Relaxed point defects in SbInO4 (P2/c)

Each is one defect in a periodic cell, named by the atoms that it adds and removes. Nearby atoms may have rearranged, and its site needn't be the most stable one. Unless it was free, the lattice is the bulk crystal's, which may come from another functional.

O in place of one Sb atom (In16O65Sb15, charge -1, atomic moments summing to 1.7 μB), loosely relaxed in r2SCAN:
96
Lattice="9.6312 -5.7635 -0.0811 -9.6312 -5.7635 0.0811 0.4492 -5.7635 -10.4493" pbc="T T T"
O 8.848 -12.042 -10.437
O 4.199 -12.044 -10.179
O -0.625 -12.077 -10.09
O -5.372 -12.117 -10.034
O -0.486 -14.871 -9.86
O -0.824 -9.308 -9.928
O 3.998 -9.284 -9.947
O -5.714 -9.34 -9.848
In 2.835 -13.329 -9.206
Sb 5.201 -10.563 -9.175
In 2.687 -7.516 -9.156
O 0.39 -15.649 -9.136
In -2.056 -13.33 -9.066
Sb -4.424 -10.563 -9.097
Sb 0.388 -10.569 -9.135
In -1.905 -7.514 -9.12
O 1.267 -14.872 -8.411
O 6.493 -9.341 -8.426
O -3.22 -9.284 -8.328
O 1.601 -9.308 -8.344
O 1.402 -12.078 -8.183
O 6.154 -12.115 -8.239
O -3.42 -12.044 -8.093
O 1.556 -6.275 -7.927
O -0.742 -10.976 -7.512
O 4.071 -10.957 -7.537
O -5.541 -10.926 -7.448
O 3.915 -7.966 -7.396
O -0.945 -5.415 -7.376
O -0.965 -13.722 -7.309
O -5.818 -7.986 -7.301
O -0.883 -8.046 -7.341
In 7.526 -9.679 -6.586
In 2.686 -9.586 -6.557
Sb 5.08 -6.692 -6.556
Sb 0.281 -12.463 -6.55
In -7.023 -9.733 -6.509
In -2.143 -9.625 -6.541
Sb -4.566 -6.72 -6.498
Sb 0.281 -6.695 -6.54
O 1.479 -13.778 -5.789
O 6.3 -7.979 -5.784
O -3.341 -7.975 -5.697
O 1.464 -7.992 -5.673
O 1.295 -10.977 -5.592
O 6.07 -10.98 -5.607
O -3.537 -10.963 -5.513
O 1.248 -5.181 -5.513
O -0.844 -12.114 -4.919
O 3.965 -6.343 -4.913
O -5.668 -6.376 -4.84
O -0.815 -6.408 -4.804
O -5.872 -9.355 -4.703
O -1.057 -9.367 -4.726
O 3.774 -9.356 -4.745
O -1.053 -3.595 -4.691
Sb 4.981 -10.636 -3.952
In 7.398 -7.686 -3.995
Sb -4.651 -10.597 -3.871
Sb 0.181 -10.629 -3.944
In -7.072 -7.721 -3.871
In -2.228 -7.723 -3.87
In 2.567 -7.685 -3.91
Sb 0.147 -4.868 -3.881
O 6.189 -9.355 -3.162
O 1.383 -9.357 -3.136
O 1.385 -3.605 -3.101
O 1.142 -12.171 -3.023
O -3.429 -9.357 -3.038
O 5.995 -6.346 -2.992
O -3.633 -6.378 -2.904
O 1.172 -6.351 -2.905
O -0.919 -10.945 -2.313
O 3.864 -5.201 -2.312
O -5.741 -5.217 -2.218
O -0.967 -5.213 -2.232
O -1.133 -2.23 -2.151
O 3.66 -7.981 -2.119
O -5.962 -7.976 -2.044
O -1.151 -8.015 -2.031
Sb 4.879 -6.692 -1.35
In 2.431 -9.679 -1.319
Sb 0.048 -6.699 -1.275
In 2.467 -3.861 -1.284
In -2.36 -3.822 -1.267
Sb 0.05 -0.93 -1.284
In -2.277 -9.736 -1.23
Sb -4.734 -6.72 -1.246
O 1.294 -7.957 -0.513
O 6.044 -7.965 -0.51
O 1.21 -2.284 -0.484
O -3.484 -7.987 -0.44
O -8.356 -5.413 -0.372
O 5.868 -5.162 -0.376
O -3.743 -5.193 -0.286
O 1.068 -5.213 -0.311

O in place of one Sb atom (In16O65Sb15, charge -3), loosely relaxed in r2SCAN:
96
Lattice="9.6312 -5.7635 -0.0811 -9.6312 -5.7635 0.0811 0.4492 -5.7635 -10.4493" pbc="T T T"
O 8.814 -11.956 -10.505
O 4.148 -12.041 -10.194
O -0.633 -12.037 -10.088
O -5.297 -12.149 -10.015
O 3.977 -9.269 -9.952
O -0.516 -14.75 -9.925
O -5.675 -9.361 -9.867
O -0.832 -9.268 -9.918
In 2.81 -13.387 -9.204
Sb 5.155 -10.562 -9.176
In 2.637 -7.404 -9.201
O 0.39 -15.596 -9.142
In -2.026 -13.386 -9.085
Sb -4.371 -10.562 -9.114
Sb 0.392 -10.53 -9.145
In -1.852 -7.402 -9.088
O 1.301 -14.749 -8.362
O 6.461 -9.362 -8.422
O 1.618 -9.269 -8.371
O 6.081 -12.149 -8.274
O -3.193 -9.27 -8.336
O 1.418 -12.037 -8.201
O -3.364 -12.042 -8.095
O 1.599 -6.195 -7.868
O -0.727 -10.971 -7.523
O -5.482 -10.908 -7.456
O 4.053 -10.943 -7.523
O -0.809 -8.108 -7.374
O 3.917 -7.935 -7.438
O -1.066 -5.532 -7.354
O -1 -13.707 -7.275
O -5.82 -7.989 -7.289
Sb 0.302 -12.474 -6.584
In -7.11 -9.787 -6.619
In 7.559 -9.718 -6.615
In -2.123 -9.625 -6.56
In 2.685 -9.532 -6.578
Sb 0.256 -6.675 -6.552
Sb 5.1 -6.698 -6.573
Sb -4.579 -6.725 -6.498
O 1.482 -13.779 -5.793
O 6.292 -8.003 -5.792
O -3.327 -7.973 -5.709
O 1.459 -7.972 -5.665
O 1.309 -10.965 -5.631
O 6.057 -10.98 -5.618
O -3.51 -10.979 -5.51
O 1.217 -5.175 -5.492
O -0.832 -12.116 -4.952
O 3.983 -6.366 -4.922
O 3.772 -9.36 -4.751
O -5.665 -6.392 -4.832
O -0.812 -6.436 -4.76
O -5.883 -9.398 -4.747
O -1.045 -9.384 -4.742
O -1.062 -3.614 -4.692
Sb 0.209 -10.65 -3.979
Sb 4.984 -10.64 -3.961
In 7.408 -7.685 -4.019
Sb -4.647 -10.605 -3.88
In -7.065 -7.763 -3.896
In -2.23 -7.764 -3.862
In 2.561 -7.685 -3.901
Sb 0.127 -4.886 -3.861
O 6.197 -9.36 -3.17
O 1.148 -12.2 -3.079
O 1.399 -9.378 -3.148
O 1.383 -3.622 -3.1
O -3.411 -9.398 -3.012
O 5.984 -6.367 -2.999
O -3.629 -6.393 -2.926
O 1.168 -6.353 -2.887
O -0.881 -10.938 -2.349
O 3.845 -5.216 -2.332
O -5.72 -5.216 -2.222
O -0.973 -5.203 -2.209
O -1.123 -2.209 -2.174
O 3.674 -8.003 -2.127
O -5.968 -7.973 -2.049
O -1.146 -8.016 -2.046
In 2.409 -9.719 -1.306
Sb -4.715 -6.725 -1.259
Sb 0.034 -6.711 -1.255
Sb 4.867 -6.697 -1.347
In 2.458 -3.862 -1.281
In -2.348 -3.769 -1.261
Sb 0.078 -0.911 -1.288
In -2.185 -9.79 -1.138
O 1.335 -7.944 -0.564
O -3.476 -7.991 -0.468
O 6.051 -7.934 -0.483
O 1.144 -2.345 -0.467
O -8.231 -5.53 -0.403
O 5.815 -5.144 -0.385
O -3.716 -5.18 -0.316
O 1.063 -5.207 -0.317

O in place of one Sb atom (In16O65Sb15, charge -2, atomic moments summing to 0.9 μB), loosely relaxed in r2SCAN:
96
Lattice="9.6312 -5.7635 -0.0811 -9.6312 -5.7635 0.0811 0.4492 -5.7635 -10.4493" pbc="T T T"
O 8.797 -11.975 -10.496
O 4.169 -12.031 -10.194
O -0.624 -12.078 -10.085
O -5.33 -12.127 -10.033
O 3.989 -9.272 -9.951
O -0.486 -14.874 -9.869
O -5.701 -9.346 -9.857
O -0.825 -9.296 -9.93
In 2.843 -13.344 -9.211
Sb 5.176 -10.555 -9.173
In 2.663 -7.445 -9.169
O 0.394 -15.673 -9.143
In -2.057 -13.344 -9.076
Sb -4.392 -10.555 -9.117
Sb 0.392 -10.554 -9.144
In -1.877 -7.445 -9.121
O 1.272 -14.874 -8.416
O 1.611 -9.296 -8.361
O 6.486 -9.347 -8.433
O 6.116 -12.127 -8.258
O -3.204 -9.273 -8.338
O 1.407 -12.079 -8.203
O -3.386 -12.032 -8.094
O 1.617 -6.215 -7.875
O -0.729 -10.974 -7.521
O 4.056 -10.954 -7.535
O -5.494 -10.919 -7.456
O -0.847 -8.062 -7.373
O 3.937 -7.957 -7.417
O -0.974 -5.421 -7.364
O -0.964 -13.721 -7.321
O -5.823 -7.996 -7.304
Sb 0.294 -12.469 -6.57
In -7.05 -9.799 -6.551
In 7.545 -9.705 -6.594
In -2.126 -9.613 -6.559
In 2.685 -9.548 -6.57
Sb 0.265 -6.663 -6.561
Sb 5.1 -6.697 -6.561
Sb -4.576 -6.725 -6.5
O 1.481 -13.797 -5.818
O 6.315 -7.986 -5.79
O -3.333 -7.973 -5.707
O 1.452 -7.979 -5.679
O 1.31 -10.977 -5.621
O 6.059 -10.981 -5.617
O -3.517 -10.969 -5.512
O 1.241 -5.182 -5.483
O -0.833 -12.119 -4.946
O 3.977 -6.352 -4.923
O 3.774 -9.359 -4.752
O -5.67 -6.389 -4.84
O -0.817 -6.414 -4.78
O -5.874 -9.372 -4.726
O -1.048 -9.374 -4.743
O -1.052 -3.598 -4.686
Sb 0.203 -10.639 -3.975
Sb 4.984 -10.641 -3.962
In 7.413 -7.683 -4
Sb -4.647 -10.599 -3.88
In -7.077 -7.743 -3.892
In -2.216 -7.745 -3.865
In 2.556 -7.683 -3.92
Sb 0.134 -4.878 -3.865
O 1.388 -9.361 -3.154
O 6.194 -9.359 -3.172
O 1.153 -12.177 -3.059
O 1.385 -3.611 -3.099
O -3.421 -9.373 -3.032
O 5.988 -6.353 -2.997
O -3.625 -6.39 -2.92
O 1.169 -6.357 -2.893
O -0.906 -10.944 -2.358
O 3.852 -5.207 -2.329
O -5.723 -5.217 -2.224
O -0.975 -5.214 -2.218
O -1.116 -2.216 -2.16
O -5.961 -7.974 -2.051
O 3.652 -7.987 -2.13
O -1.146 -8.035 -2.019
Sb 4.865 -6.698 -1.358
In 2.421 -9.704 -1.327
Sb -4.718 -6.725 -1.26
Sb 0.041 -6.707 -1.268
In -2.351 -3.785 -1.271
In 2.458 -3.849 -1.28
Sb 0.069 -0.897 -1.279
In -2.246 -9.8 -1.204
O -3.472 -7.996 -0.453
O 1.299 -7.957 -0.516
O 6.031 -7.956 -0.505
O 1.183 -2.296 -0.469
O -8.323 -5.419 -0.393
O 5.827 -5.155 -0.385
O -3.721 -5.19 -0.305
O 1.063 -5.21 -0.319

O in place of one In atom (In15O65Sb16, charge +1, atomic moments summing to 1.7 μB), loosely relaxed in r2SCAN:
96
Lattice="9.6312 -5.7635 -0.0811 -9.6312 -5.7635 0.0811 0.4492 -5.7635 -10.4493" pbc="T T T"
O 4.192 -12.04 -10.192
O -0.642 -6.431 -10.161
O -5.416 -12.123 -10.104
O -0.612 -12.117 -10.068
O -0.841 -15.115 -9.97
O 4.003 -9.295 -9.978
O -5.613 -9.386 -9.904
O -0.848 -9.364 -9.923
O 2.007 -13.838 -9.406
Sb 0.28 -16.473 -9.251
Sb 5.18 -10.633 -9.226
In 2.816 -7.652 -9.187
In -2.053 -13.444 -9.117
Sb -4.419 -10.614 -9.122
Sb 0.394 -10.586 -9.093
In -2.062 -7.713 -9.117
O 1.548 -14.949 -8.57
O 6.406 -9.351 -8.408
O 1.586 -9.261 -8.345
O 6.25 -12.087 -8.214
O -3.293 -9.299 -8.237
O 1.434 -6.224 -8.195
O -3.444 -12.098 -8.137
O 1.405 -11.976 -8.092
O -5.57 -10.937 -7.467
O -0.784 -10.924 -7.474
O 4.138 -10.938 -7.504
O -0.698 -5.148 -7.524
O -0.891 -13.715 -7.355
O 3.866 -7.938 -7.367
O -5.673 -7.959 -7.331
O -0.917 -7.921 -7.332
In 2.691 -9.626 -6.567
In 7.508 -9.579 -6.616
Sb 5.072 -6.674 -6.563
Sb 0.283 -12.41 -6.533
In -6.903 -9.613 -6.492
In -2.125 -9.609 -6.478
Sb 0.304 -6.665 -6.536
Sb -4.443 -6.61 -6.481
O 1.584 -13.696 -5.829
O 6.305 -7.943 -5.795
O -3.295 -7.933 -5.693
O 1.504 -7.932 -5.726
O 6.166 -10.92 -5.575
O 1.293 -5.141 -5.601
O -3.538 -10.953 -5.522
O 1.298 -10.925 -5.532
O -0.815 -12.094 -4.878
O -5.609 -6.336 -4.872
O -0.808 -6.31 -4.887
O 3.965 -6.337 -4.917
O -5.831 -9.318 -4.702
O -1.014 -9.306 -4.69
O 3.763 -9.339 -4.748
O -1.02 -3.528 -4.744
Sb 4.997 -10.593 -3.961
In 7.371 -7.639 -3.993
Sb -4.65 -10.606 -3.875
Sb 0.196 -10.585 -3.896
In -7.017 -7.672 -3.878
In -2.205 -7.651 -3.887
In 2.574 -7.678 -3.911
Sb 0.175 -4.801 -3.939
O 6.177 -9.304 -3.171
O -3.417 -9.324 -3.114
O 1.394 -3.559 -3.131
O 1.203 -12.115 -2.974
O 1.383 -9.323 -3.021
O 5.969 -6.342 -2.977
O -3.609 -6.334 -2.923
O 1.156 -6.329 -2.895
O -0.943 -10.984 -2.284
O -5.744 -5.238 -2.259
O 3.859 -5.184 -2.339
O -0.998 -5.149 -2.307
O -5.947 -7.984 -2.08
O -1.095 -7.964 -2.069
O 3.592 -7.947 -2.091
O -1.152 -2.231 -2.141
Sb 0.071 -0.979 -1.36
In -2.375 -9.658 -1.321
In 2.575 -9.71 -1.294
Sb -4.734 -6.72 -1.283
Sb 4.837 -6.679 -1.304
Sb -0.039 -6.57 -1.299
In 2.493 -3.891 -1.318
In -2.391 -3.833 -1.287
O 6.068 -7.975 -0.556
O -3.515 -7.976 -0.496
O 1.265 -2.23 -0.526
O 1.039 -10.995 -0.36
O 5.927 -5.194 -0.39
O 1.115 -8.19 -0.26
O -3.723 -5.227 -0.304
O 1.033 -5.2 -0.338

O in place of one In atom (In15O65Sb16, charge -1), loosely relaxed in r2SCAN:
96
Lattice="9.6312 -5.7635 -0.0811 -9.6312 -5.7635 0.0811 0.4492 -5.7635 -10.4493" pbc="T T T"
O 3.952 -12.087 -10.365
O -5.411 -12.152 -10.086
O -0.576 -12.126 -10.077
O -0.644 -6.35 -10.108
O -0.872 -15.128 -9.969
O 3.965 -9.359 -9.956
O 2.776 -12.966 -9.897
O -5.487 -9.379 -9.948
O -0.827 -9.349 -9.924
In 2.796 -7.651 -9.151
Sb 0.363 -16.368 -9.134
In -2.005 -13.445 -9.127
Sb -4.394 -10.627 -9.095
Sb 0.389 -10.597 -9.072
Sb 5.162 -10.599 -9.12
In -2.029 -7.7 -9.099
O 1.514 -15.08 -8.432
O 6.415 -9.345 -8.396
O 6.154 -12.128 -8.268
O -3.166 -9.375 -8.289
O 1.569 -9.261 -8.329
O 1.367 -6.362 -8.183
O -3.43 -12.148 -8.136
O 1.381 -11.971 -8.052
O -5.551 -10.987 -7.469
O -0.807 -10.936 -7.459
O 4.099 -10.929 -7.497
O -0.783 -5.23 -7.498
O 3.875 -7.988 -7.36
O -0.966 -13.715 -7.306
O -5.68 -7.969 -7.332
O -0.937 -7.962 -7.299
In -6.948 -9.471 -6.663
In 2.65 -9.654 -6.557
In 7.488 -9.628 -6.59
Sb 5.071 -6.702 -6.569
Sb 0.263 -12.431 -6.526
In -2.136 -9.612 -6.459
Sb -4.566 -6.748 -6.488
Sb 0.283 -6.683 -6.531
O 6.284 -7.973 -5.765
O 1.447 -13.72 -5.714
O 1.476 -7.965 -5.713
O -3.282 -7.947 -5.653
O 6.097 -10.981 -5.617
O 1.291 -5.154 -5.614
O -3.545 -10.965 -5.521
O 1.277 -10.93 -5.497
O -0.847 -12.082 -4.861
O 3.98 -6.378 -4.907
O -0.812 -6.335 -4.87
O 3.749 -9.364 -4.754
O -5.654 -6.354 -4.82
O -5.895 -9.348 -4.725
O -1.025 -9.316 -4.657
O -1.052 -3.566 -4.719
Sb 4.988 -10.621 -3.974
In 7.4 -7.665 -3.987
Sb 0.196 -4.818 -3.963
Sb -4.683 -10.592 -3.909
Sb 0.18 -10.6 -3.869
In -7.061 -7.682 -3.874
In -2.201 -7.658 -3.861
In 2.555 -7.708 -3.928
O 6.192 -9.341 -3.17
O -3.441 -9.344 -3.084
O 1.37 -3.557 -3.112
O 1.371 -9.331 -2.991
O 6.002 -6.326 -3.002
O 1.168 -12.114 -2.932
O -3.617 -6.354 -2.909
O 1.185 -6.314 -2.945
O 3.844 -5.222 -2.356
O -0.979 -10.976 -2.26
O -0.98 -5.174 -2.326
O 3.695 -8.045 -2.195
O -5.741 -5.234 -2.24
O -5.949 -7.997 -2.081
O -1.158 -2.212 -2.096
O -1.087 -7.956 -2.034
Sb 4.865 -6.752 -1.422
In -2.397 -9.676 -1.281
Sb -4.743 -6.72 -1.271
Sb 0.033 -6.563 -1.304
In -2.363 -3.87 -1.277
In 2.479 -3.866 -1.329
Sb 0.047 -0.936 -1.292
In 2.552 -9.699 -1.226
O 6.097 -7.953 -0.567
O -3.554 -8.015 -0.475
O 1.587 -7.72 -0.513
O 1.286 -2.184 -0.514
O 5.721 -5.244 -0.361
O 0.976 -5.068 -0.365
O 1.026 -10.951 -0.349
O -3.685 -5.277 -0.293

O in place of one In atom (In15O65Sb16, charge -3), loosely relaxed in r2SCAN:
96
Lattice="9.6312 -5.7635 -0.0811 -9.6312 -5.7635 0.0811 0.4492 -5.7635 -10.4493" pbc="T T T"
O 4.223 -12.003 -10.218
O -5.407 -12.139 -10.077
O -0.603 -12.116 -10.086
O -0.607 -6.375 -10.106
O -0.85 -15.128 -9.961
O 4.015 -9.294 -9.973
O 2.099 -13.353 -9.88
O -5.498 -9.372 -9.911
O -0.797 -9.36 -9.923
Sb 5.205 -10.629 -9.21
In 2.813 -7.661 -9.161
Sb 0.366 -16.388 -9.137
In -1.997 -13.459 -9.125
Sb -4.387 -10.622 -9.097
Sb 0.424 -10.636 -9.09
In -2.009 -7.694 -9.093
O 1.586 -9.269 -8.355
O 6.419 -9.34 -8.405
O 1.473 -15.127 -8.331
O -3.152 -9.374 -8.293
O 6.245 -12.098 -8.218
O 1.387 -6.381 -8.181
O -3.42 -12.145 -8.138
O 1.443 -11.906 -7.973
O -5.533 -10.976 -7.461
O -0.803 -10.951 -7.473
O 4.164 -10.889 -7.504
O -0.78 -5.251 -7.498
O -0.956 -13.713 -7.3
O -5.67 -7.968 -7.295
O -0.911 -7.981 -7.299
O 3.871 -7.974 -7.35
In 2.661 -9.674 -6.577
In 7.486 -9.646 -6.606
In -6.92 -9.469 -6.639
Sb 5.078 -6.699 -6.57
Sb 0.269 -12.425 -6.518
In -2.123 -9.626 -6.471
Sb -4.551 -6.711 -6.518
Sb 0.3 -6.689 -6.528
O 6.289 -7.978 -5.771
O 1.45 -13.715 -5.698
O -3.292 -7.953 -5.694
O 1.493 -7.972 -5.712
O 6.12 -10.983 -5.584
O 1.299 -5.155 -5.611
O -3.533 -10.973 -5.519
O 1.282 -10.926 -5.492
O -0.847 -12.081 -4.856
O 3.979 -6.373 -4.91
O -0.823 -6.326 -4.888
O 3.76 -9.347 -4.759
O -5.652 -6.339 -4.829
O -5.891 -9.356 -4.711
O -1.028 -9.32 -4.674
O -1.056 -3.555 -4.727
Sb 4.98 -10.61 -3.965
In 7.38 -7.656 -3.98
Sb 0.2 -4.809 -3.972
Sb -4.677 -10.605 -3.895
Sb 0.189 -10.588 -3.877
In -7.043 -7.687 -3.867
In 2.57 -7.698 -3.912
In -2.248 -7.641 -3.921
O 6.185 -9.329 -3.16
O -3.451 -9.331 -3.117
O 1.374 -3.552 -3.103
O 1.396 -9.336 -3.032
O 1.168 -6.308 -2.979
O 5.98 -6.333 -2.992
O 1.18 -12.116 -2.941
O -3.638 -6.339 -2.914
O -0.95 -10.962 -2.26
O -0.991 -5.152 -2.336
O 3.859 -5.18 -2.337
O -5.754 -5.198 -2.225
O -5.953 -7.977 -2.073
O -1.201 -7.929 -2.127
O 3.669 -7.95 -2.127
O -1.147 -2.2 -2.108
Sb -0.019 -6.603 -1.35
In -2.36 -9.619 -1.319
Sb -4.75 -6.698 -1.266
Sb 4.873 -6.67 -1.313
In 2.484 -3.886 -1.303
In -2.356 -3.844 -1.268
Sb 0.069 -0.934 -1.298
In 2.55 -9.616 -1.206
O 1.129 -8.049 -0.637
O 6.123 -7.945 -0.556
O -3.541 -7.974 -0.48
O 1.288 -2.201 -0.521
O 5.944 -5.171 -0.406
O 0.996 -5.135 -0.382
O 1.062 -10.968 -0.337
O -3.691 -5.246 -0.303

O in place of one In atom (In15O65Sb16, charge -2, atomic moments summing to 0.9 μB), loosely relaxed in r2SCAN:
96
Lattice="9.6312 -5.7635 -0.0811 -9.6312 -5.7635 0.0811 0.4492 -5.7635 -10.4493" pbc="T T T"
O 4.212 -12.016 -10.225
O -5.406 -12.142 -10.087
O -0.596 -12.122 -10.08
O -0.61 -6.37 -10.108
O -0.829 -15.114 -9.97
O 4.01 -9.301 -9.973
O 2.176 -13.332 -9.865
O -5.515 -9.383 -9.927
O -0.804 -9.357 -9.924
Sb 5.194 -10.639 -9.211
In 2.815 -7.661 -9.161
Sb 0.365 -16.39 -9.135
In -2.009 -13.464 -9.121
Sb -4.393 -10.621 -9.1
Sb 0.408 -10.622 -9.075
In -2.017 -7.689 -9.092
O 6.416 -9.352 -8.412
O 1.463 -15.113 -8.339
O -3.16 -9.372 -8.299
O 1.589 -9.273 -8.349
O 6.235 -12.1 -8.222
O 1.387 -6.376 -8.181
O -3.427 -12.143 -8.14
O 1.413 -11.933 -7.999
O -5.537 -10.975 -7.465
O -0.811 -10.941 -7.464
O 4.153 -10.899 -7.509
O -0.777 -5.247 -7.498
O 3.871 -7.972 -7.35
O -0.967 -13.71 -7.298
O -5.675 -7.969 -7.301
O -0.91 -7.976 -7.299
In 2.668 -9.669 -6.57
In 7.483 -9.644 -6.608
In -6.923 -9.468 -6.642
Sb 5.075 -6.694 -6.57
Sb 0.262 -12.426 -6.52
In -2.133 -9.618 -6.47
Sb -4.553 -6.718 -6.519
Sb 0.301 -6.686 -6.526
O 6.284 -7.975 -5.773
O 1.448 -13.713 -5.702
O 1.493 -7.967 -5.708
O -3.289 -7.949 -5.688
O 6.119 -10.984 -5.594
O 1.302 -5.159 -5.605
O -3.536 -10.972 -5.518
O 1.278 -10.926 -5.496
O -0.845 -12.081 -4.854
O 3.977 -6.37 -4.91
O -0.819 -6.327 -4.881
O 3.76 -9.352 -4.753
O -5.648 -6.341 -4.832
O -5.887 -9.352 -4.714
O -1.025 -9.319 -4.67
O -1.056 -3.557 -4.728
Sb 4.989 -10.617 -3.974
In 7.378 -7.656 -3.984
Sb 0.199 -4.81 -3.976
Sb -4.678 -10.602 -3.896
Sb 0.19 -10.589 -3.875
In -7.041 -7.687 -3.871
In 2.574 -7.695 -3.912
In -2.237 -7.649 -3.911
O 6.181 -9.329 -3.166
O -3.443 -9.335 -3.11
O 1.374 -3.559 -3.106
O 1.394 -9.333 -3.024
O 1.157 -6.313 -2.951
O 5.976 -6.334 -2.991
O 1.181 -12.113 -2.94
O -3.626 -6.343 -2.915
O -0.95 -10.962 -2.261
O 3.856 -5.183 -2.341
O -0.996 -5.138 -2.335
O -5.744 -5.219 -2.242
O -5.95 -7.981 -2.075
O 3.66 -7.956 -2.123
O -1.164 -7.93 -2.105
O -1.151 -2.197 -2.107
In -2.362 -9.63 -1.31
Sb -4.742 -6.707 -1.271
Sb 4.868 -6.67 -1.317
Sb -0.036 -6.57 -1.344
In 2.485 -3.883 -1.306
In -2.371 -3.834 -1.268
Sb 0.066 -0.934 -1.299
In 2.568 -9.672 -1.239
O 1.222 -7.984 -0.609
O 6.114 -7.945 -0.555
O -3.532 -7.977 -0.484
O 1.284 -2.201 -0.52
O 5.933 -5.176 -0.401
O 0.995 -5.141 -0.369
O 1.057 -10.965 -0.339
O -3.696 -5.247 -0.306

Sb in place of one O atom (In16O63Sb17, charge +1), loosely relaxed in r2SCAN:
96
Lattice="9.6312 -5.7635 -0.0811 -9.6312 -5.7635 0.0811 0.4492 -5.7635 -10.4493" pbc="T T T"
O 4.234 -12.011 -10.224
O -0.661 -6.455 -10.19
O -5.423 -12.109 -10.092
O -0.577 -12.103 -10.062
O -0.97 -15.171 -9.984
O -0.862 -9.317 -9.977
O 4.029 -9.306 -10.013
O -5.711 -9.375 -9.812
Sb 0.256 -16.53 -9.252
In -2.004 -13.458 -9.201
In 2.974 -13.201 -9.169
Sb -4.386 -10.621 -9.159
Sb 5.256 -10.551 -9.209
Sb 0.39 -10.512 -9.168
In 2.804 -7.651 -9.184
In -2.071 -7.7 -9.119
O 6.454 -9.297 -8.359
O 1.576 -9.227 -8.362
O -3.25 -9.342 -8.305
O -3.324 -12.137 -8.186
O 6.219 -12.071 -8.243
O 1.415 -11.828 -8.07
O 1.362 -6.423 -8.145
Sb 1.318 -14.633 -7.723
O -5.463 -11.132 -7.557
O 4.089 -10.954 -7.604
O -0.852 -10.886 -7.538
O -0.823 -5.342 -7.451
O -0.619 -13.788 -7.403
O 3.953 -8.024 -7.402
O -5.666 -7.981 -7.258
O -0.959 -8.037 -7.343
In 7.504 -9.751 -6.579
In 2.705 -9.619 -6.595
Sb 5.199 -6.784 -6.641
Sb 0.207 -12.147 -6.479
In -2.193 -9.569 -6.467
Sb 0.237 -6.786 -6.506
Sb -4.535 -6.676 -6.492
In -6.668 -10.193 -6.18
O 1.383 -13.511 -5.803
O 6.462 -7.976 -5.845
O 1.489 -8.019 -5.725
O -3.318 -7.917 -5.66
O -3.537 -10.979 -5.568
O 6.05 -10.941 -5.602
O 1.238 -10.782 -5.5
O 1.273 -5.4 -5.416
O 3.963 -6.289 -5.036
O -0.927 -11.986 -4.881
O -0.892 -6.351 -4.863
O -5.707 -6.293 -4.867
O 3.787 -9.274 -4.782
O -0.988 -3.586 -4.762
O -1.058 -9.268 -4.685
O -5.762 -9.306 -4.601
Sb 4.929 -10.583 -3.956
In 7.45 -7.709 -4.003
Sb -4.574 -10.64 -3.873
In -7.074 -7.664 -3.922
In 2.555 -7.655 -3.941
In -2.253 -7.625 -3.854
Sb 0.139 -4.889 -3.875
Sb 0.135 -10.514 -3.847
O 6.198 -9.334 -3.21
O 1.398 -3.589 -3.187
O -3.403 -9.344 -3.112
O 1.374 -9.291 -3.058
O 1.14 -12.111 -3.034
O 6.014 -6.39 -3.042
O -3.685 -6.32 -2.93
O 1.178 -6.344 -2.894
O 3.902 -5.211 -2.352
O -0.975 -10.992 -2.266
O 3.663 -7.96 -2.15
O -5.796 -5.167 -2.225
O -0.967 -5.216 -2.244
O -6.007 -7.953 -2.109
O -1.147 -7.961 -2.073
O -1.14 -2.256 -2.141
Sb 4.897 -6.7 -1.384
In 2.484 -3.874 -1.365
Sb 0.085 -0.99 -1.378
In -2.381 -9.629 -1.333
In 2.448 -9.608 -1.274
Sb -4.798 -6.698 -1.301
Sb 0.072 -6.707 -1.264
In -2.381 -3.877 -1.321
O 6.041 -8.001 -0.56
O -3.588 -7.963 -0.52
O 1.295 -7.946 -0.454
O 1.267 -2.25 -0.543
O 1.05 -11.042 -0.405
O 5.902 -5.214 -0.41
O -3.754 -5.204 -0.343
O 1.073 -5.176 -0.333
